Relaxed point defects in HfAsS (Immm)

Each is one defect in a periodic cell, named by the atoms that it adds and removes. Nearby atoms may have rearranged, and its site needn't be the most stable one. Unless it was free, the lattice is the bulk crystal's, which may come from another functional.

One interstitial He atom (As4HeHf4S4), relaxed in r2SCAN with the lattice free:
13
Lattice="3.7132 5.1157 0 7.4331 -0.0047 0 5.5664 12.7915 -6.1295" pbc="T T T"
He 11.141 12.788 -6.085
As 9.179 14.034 -6.099
As 13.115 14.031 -6.099
As 9.383 16.662 -6.099
As 12.881 16.661 -6.099
Hf 7.427 10.22 -4.394
Hf 11.142 10.24 -4.394
S 3.712 7.675 -3.458
S 7.428 7.672 -3.476
S 9.285 10.23 -2.61
S 13.001 10.228 -2.59
Hf 5.569 7.685 -1.672
Hf 9.287 7.66 -1.672
